Relaxed crystal structures

MnO(SeO4) (C2/c), relaxed in r2SCAN+U:
{"group": "C2/c", "cell": {"a": 6.434, "b": 8.358, "c": 6.822, "beta": 113.72}, "sites": [["Mn", "4a", 0, 0, 0], ["Se", "4e", 0, 0.3172, 0.25], ["O", "4e", 0, 0.9349, 0.25], ["O", "8f", 0.118, 0.2092, 0.1192], ["O", "8f", 0.1895, 0.4324, 0.4322]]}

K2Mn2(SeO3)3 (R3m), relaxed in r2SCAN+U:
{"group": "R3m", "cell": {"a": 5.631, "c": 26.768}, "sites": [["Mn", "3a", 0, 0, 0.0553], ["Mn", "3a", 0, 0, 0.9393], ["Se", "3a", 0, 0, 0.4034], ["Se", "3a", 0, 0, 0.2547], ["Se", "3a", 0, 0, 0.6865], ["K", "3a", 0, 0, 0.8097], ["K", "3a", 0, 0, 0.5324], ["O", "9b", 0.1789, 0.3578, 0.0997], ["O", "9b", 0.1769, 0.3538, 0.8927], ["O", "9b", 0.8271, 0.6542, -0.0056]]}

K2Mn2O3(SeO3)2 (R3m), relaxed in r2SCAN+U:
{"group": "R3m", "cell": {"a": 5.426, "c": 24.317}, "sites": [["Mn", "3a", 0, 0, 0.0501], ["Mn", "3a", 0, 0, 0.9508], ["Se", "3a", 0, 0, 0.3974], ["Se", "3a", 0, 0, 0.2661], ["K", "3a", 0, 0, 0.7985], ["K", "3a", 0, 0, 0.5392], ["O", "9b", 0.1732, 0.3464, 0.0989], ["O", "9b", 0.1708, 0.3416, 0.8998], ["O", "9b", 0.8525, 0.705, 0.0001]]}

Cs2Mn2O3(SeO3)2 (R3m), relaxed in r2SCAN+U:
{"group": "R3m", "cell": {"a": 5.498, "c": 27.84}, "sites": [["Mn", "3a", 0, 0, 0.045], ["Mn", "3a", 0, 0, 0.9581], ["Se", "3a", 0, 0, 0.3919], ["Se", "3a", 0, 0, 0.2768], ["Cs", "3a", 0, 0, 0.7993], ["Cs", "3a", 0, 0, 0.5379], ["O", "9b", 0.1736, 0.3472, 0.0881], ["O", "9b", 0.1728, 0.3456, 0.9144], ["O", "9b", 0.8549, 0.7098, 0.0015]]}

Pb7Mn2O11 (R3), relaxed in r2SCAN+U:
{"group": "R3", "cell": {"a": 6.57, "c": 34.465}, "sites": [["Mn", "3a", 0, 0, 0.0413], ["Mn", "3a", 0, 0, 0.9699], ["Pb", "3a", 0, 0, 0.6723], ["O", "3a", 0, 0, 0.743], ["O", "3a", 0, 0, 0.6016], ["Pb", "9b", 0.3528, 0.0474, 0.1082], ["Pb", "9b", 0.3531, 0.0459, 0.9032], ["O", "9b", 0.2371, 0.0528, 0.0057], ["O", "9b", 0.7427, 0.9556, 0.077], ["O", "9b", 0.7433, 0.9567, 0.9344]]}

Rb2Mn2O3(SeO4)2 (R3), relaxed in r2SCAN+U:
{"group": "R3", "cell": {"a": 5.183, "c": 35.679}, "sites": [["Mn", "3a", 0, 0, 0.0367], ["Mn", "3a", 0, 0, 0.971], ["Se", "3a", 0, 0, 0.4179], ["Se", "3a", 0, 0, 0.2561], ["O", "3a", 0, 0, 0.4645], ["O", "3a", 0, 0, 0.2096], ["Rb", "3a", 0, 0, 0.7993], ["Rb", "3a", 0, 0, 0.5432], ["O", "9b", 0.0521, 0.3386, 0.0728], ["O", "9b", 0.0549, 0.3375, 0.9349], ["O", "9b", 0.9616, 0.719, 0.0039]]}

Cs3MnO2(SeO3) (P-1), relaxed in r2SCAN+U:
{"group": "P-1", "cell": {"a": 7.869, "b": 7.178, "c": 9.004, "alpha": 72.47, "beta": 104.6, "gamma": 114.06}, "sites": [["Mn", "2i", -0.057, 0.7916, 0.0817], ["O", "2i", 0.0908, 0.8663, 0.3014], ["O", "2i", 0.1662, -0.0261, -0.0037], ["O", "2i", 0.3324, 0.1765, 0.4365], ["O", "2i", 0.2241, 0.4494, 0.8205], ["O", "2i", 0.1886, 0.2752, 0.1441], ["Se", "2i", 0.2841, 0.096, 0.2663], ["Cs", "2i", 0.4495, 0.6986, 0.0703], ["Cs", "2i", 0.8499, 0.1385, 0.293], ["Cs", "2i", 0.7399, 0.4737, 0.4934]]}

Cs3MnO2(SeO3) (P-1), relaxed in r2SCAN+U:
{"group": "P-1", "cell": {"a": 6.605, "b": 6.31, "c": 12.822, "alpha": 97.13, "beta": 79.91, "gamma": 116.84}, "sites": [["Mn", "2i", 0.8952, 0.9574, 0.1038], ["O", "2i", 0.2045, 0.0766, 0.028], ["O", "2i", 0.6713, 0.7064, 0.1691], ["O", "2i", 0.9684, 0.2321, 0.2145], ["O", "2i", 0.7313, 0.2858, 0.4009], ["O", "2i", 0.1211, 0.2489, 0.3967], ["Se", "2i", 1.0017, 0.3819, 0.3399], ["Cs", "2i", 0.4605, 0.2006, 0.2236], ["Cs", "2i", 0.288, 0.6102, 0.0604], ["Cs", "2i", 0.6635, 0.7742, 0.4148]]}

Rb2Mn2O3(SeO3)2 (R3m), relaxed in r2SCAN+U:
{"group": "R3m", "cell": {"a": 5.462, "c": 25.616}, "sites": [["Mn", "3a", 0, 0, 0.0482], ["Mn", "3a", 0, 0, 0.9539], ["Se", "3a", 0, 0, 0.3955], ["Se", "3a", 0, 0, 0.2706], ["Rb", "3a", 0, 0, 0.801], ["Rb", "3a", 0, 0, 0.5368], ["O", "9b", 0.1735, 0.347, 0.0947], ["O", "9b", 0.1719, 0.3438, 0.9058], ["O", "9b", 0.8538, 0.7076, 0.0008]]}

Rb2Mn2O3(SeO3)2 (R3m), relaxed in PBE+U:
{"group": "R3m", "cell": {"a": 5.547, "c": 26.374}, "sites": [["Mn", "3a", 0, 0, 0.0486], ["Mn", "3a", 0, 0, 0.955], ["Se", "3a", 0, 0, 0.3957], ["Se", "3a", 0, 0, 0.272], ["Rb", "3a", 0, 0, 0.7997], ["Rb", "3a", 0, 0, 0.5388], ["O", "9b", 0.174, 0.348, 0.0945], ["O", "9b", 0.1724, 0.3448, 0.9077], ["O", "9b", 0.8547, 0.7094, 0.0016]]}

Cs3MnO2(SeO3) (P-1), relaxed in PBE+U:
{"group": "P-1", "cell": {"a": 6.748, "b": 6.534, "c": 13.015, "alpha": 97.53, "beta": 80.33, "gamma": 117.28}, "sites": [["Mn", "2i", 0.8956, 0.959, 0.1033], ["O", "2i", 0.2031, 0.0846, 0.0301], ["O", "2i", 0.6736, 0.7147, 0.1697], ["O", "2i", 0.9628, 0.2422, 0.2104], ["O", "2i", 0.7225, 0.2693, 0.3992], ["O", "2i", 0.1105, 0.2314, 0.3911], ["Se", "2i", -0.008, 0.3692, 0.3399], ["Cs", "2i", 0.4661, 0.2216, 0.2212], ["Cs", "2i", 0.2921, 0.6117, 0.0646], ["Cs", "2i", 0.6687, 0.7792, 0.4174]]}
